Relaxed structures: I4/mcm Cr5B3(101) on P6422 TaSi2(0001)

4 cells of Cr5B3(101) on 6 of TaSi2(0001), with [1-3-1] along [11-20]; the film is strained by +1.6% and −4.1% in the plane and +0.7% along its normal. The learned potential PET-MAD placed the film on the substrate, for up to three pairs of terminations. DFT then relaxed up to 6 Å on each side of the interface, with the rest of the substrate held and the rest of the film rigid, and the same atoms of each slab alone.

The strained slab of I4/mcm Cr5B3(101) alone (60 B and 100 Cr atoms), relaxed in r2SCAN+rVV10:
160
Lattice="-9.5344 0 0 2.3836 -12.3856 0 0 0 25.6" pbc="T T F"
B -6.446 -11.199 7.238
B -2.274 -8.103 7.239
B -7.638 -5.006 7.239
B -3.467 -1.91 7.239
Cr -4.325 -11.325 7.434
Cr -0.153 -8.229 7.434
Cr -5.518 -5.133 7.434
Cr -1.346 -2.036 7.433
B 0.052 -10.304 7.549
B -5.313 -7.208 7.549
B -1.141 -4.111 7.549
B -6.503 -1.014 7.549
Cr -7.654 -9.42 7.998
Cr -3.485 -6.321 8.001
Cr -8.85 -3.223 8.003
Cr -4.676 -0.129 8
Cr -1.917 -9.951 8.108
Cr -7.28 -6.854 8.108
Cr -3.109 -3.758 8.108
Cr -8.472 -0.661 8.108
Cr 1.481 -11.711 8.391
Cr -3.882 -8.614 8.391
Cr 0.289 -5.517 8.391
Cr -5.074 -2.421 8.391
B -0.565 -11.517 8.586
B -5.928 -8.421 8.587
B -1.757 -5.324 8.586
B -7.12 -2.228 8.585
Cr -5.699 -10.528 9.06
Cr -1.528 -7.431 9.06
Cr -6.891 -4.334 9.06
Cr -2.719 -1.239 9.06
B -3.554 -10.611 9.355
B 0.616 -7.514 9.356
B -4.746 -4.418 9.355
B -0.574 -1.323 9.354
Cr -0.004 -9.648 9.655
Cr -5.367 -6.552 9.655
Cr -1.196 -3.456 9.655
Cr -6.559 -0.359 9.655
B 1.93 -10.447 9.964
B -3.434 -7.351 9.965
B 0.738 -4.254 9.965
B -4.625 -1.158 9.965
Cr -1.852 -11.529 10.385
Cr -7.216 -8.432 10.384
Cr -3.044 -5.336 10.385
Cr -8.407 -2.239 10.385
Cr 0.498 -11.894 10.536
Cr -4.864 -8.798 10.536
Cr -0.693 -5.702 10.536
Cr -6.056 -2.605 10.536
Cr -6.653 -12.302 10.661
Cr -2.481 -9.205 10.662
Cr -7.845 -6.109 10.662
Cr -3.673 -3.012 10.662
B -6.269 -10.249 11.11
B -2.097 -7.153 11.11
B -7.46 -4.057 11.11
B -3.289 -0.96 11.11
Cr -4.319 -11.104 11.41
Cr -0.147 -8.008 11.41
Cr -5.51 -4.911 11.41
Cr -1.339 -1.815 11.41
B -0.76 -10.125 11.714
B -6.123 -7.029 11.714
B -1.952 -3.932 11.714
B -7.315 -0.836 11.714
Cr 1.394 -10.214 12.047
Cr -3.97 -7.118 12.047
Cr 0.202 -4.021 12.047
Cr -5.161 -0.925 12.047
B 1.573 -12.36 12.363
B -3.79 -9.263 12.363
B 0.382 -6.167 12.363
B -4.982 -3.071 12.363
Cr -0.458 -12.086 12.803
Cr -5.822 -8.989 12.803
Cr -1.65 -5.893 12.803
Cr -7.013 -2.797 12.803
Cr -6.193 -11.428 12.925
Cr -2.022 -8.332 12.925
Cr -7.385 -5.235 12.925
Cr -3.213 -2.139 12.925
Cr -2.39 -10.769 13.047
Cr -7.753 -7.673 13.047
Cr -3.582 -4.576 13.047
Cr -8.945 -1.48 13.047
B -4.422 -10.497 13.49
B -0.251 -7.4 13.49
B -5.614 -4.304 13.49
B -1.443 -1.208 13.49
Cr -0.084 -9.538 13.782
Cr -5.447 -6.442 13.782
Cr -1.276 -3.345 13.782
Cr -6.639 -0.249 13.782
B -7.464 -9.628 14.108
B -3.292 -6.532 14.108
B -8.655 -3.436 14.108
B -4.484 -0.339 14.108
Cr 1.464 -11.752 14.428
Cr -3.899 -8.655 14.428
Cr 0.273 -5.559 14.428
Cr -5.091 -2.462 14.428
B -1.963 -9.502 14.743
B -7.326 -6.405 14.743
B -3.155 -3.309 14.743
B -8.518 -0.212 14.743
Cr -5.746 -10.543 15.159
Cr -1.575 -7.447 15.159
Cr -6.938 -4.35 15.159
Cr -2.766 -1.254 15.159
Cr -3.365 -10.937 15.327
Cr 0.806 -7.84 15.327
Cr -4.557 -4.744 15.327
Cr -0.385 -1.648 15.327
Cr -1.021 -11.317 15.426
Cr -6.384 -8.22 15.426
Cr -2.213 -5.124 15.426
Cr -7.576 -2.027 15.426
B -4.793 -12.376 15.854
B -0.622 -9.28 15.854
B -5.985 -6.183 15.854
B -1.813 -3.087 15.854
Cr 1.327 -10.091 16.138
Cr -4.037 -6.995 16.138
Cr 0.135 -3.898 16.138
Cr -5.228 -0.802 16.138
B 0.709 -12.242 16.45
B -4.654 -9.146 16.45
B -0.483 -6.049 16.45
B -5.846 -2.953 16.45
Cr -6.679 -12.268 16.818
Cr -2.507 -9.172 16.818
Cr -7.871 -6.075 16.818
Cr -3.699 -2.979 16.818
B -2.306 -11.309 17.299
B -7.669 -8.213 17.299
B -3.498 -5.116 17.299
B -8.861 -2.02 17.299
Cr -4.363 -11.132 17.461
Cr -0.192 -8.036 17.461
Cr -5.555 -4.939 17.461
Cr -1.384 -1.843 17.461
Cr -0.41 -10.538 17.632
Cr -6.32 -9.839 17.633
Cr -5.773 -7.441 17.632
Cr -2.148 -6.743 17.633
Cr -1.602 -4.345 17.632
Cr -7.512 -3.646 17.633
Cr -6.965 -1.249 17.632
Cr -3.34 -0.55 17.633
Cr 1.446 -11.589 18.346
B 1.241 -9.48 18.256
Cr -3.917 -8.493 18.346
B -4.122 -6.384 18.256
Cr 0.254 -5.396 18.346
B 0.049 -3.288 18.256
Cr -5.109 -2.3 18.346
B -5.314 -0.191 18.256
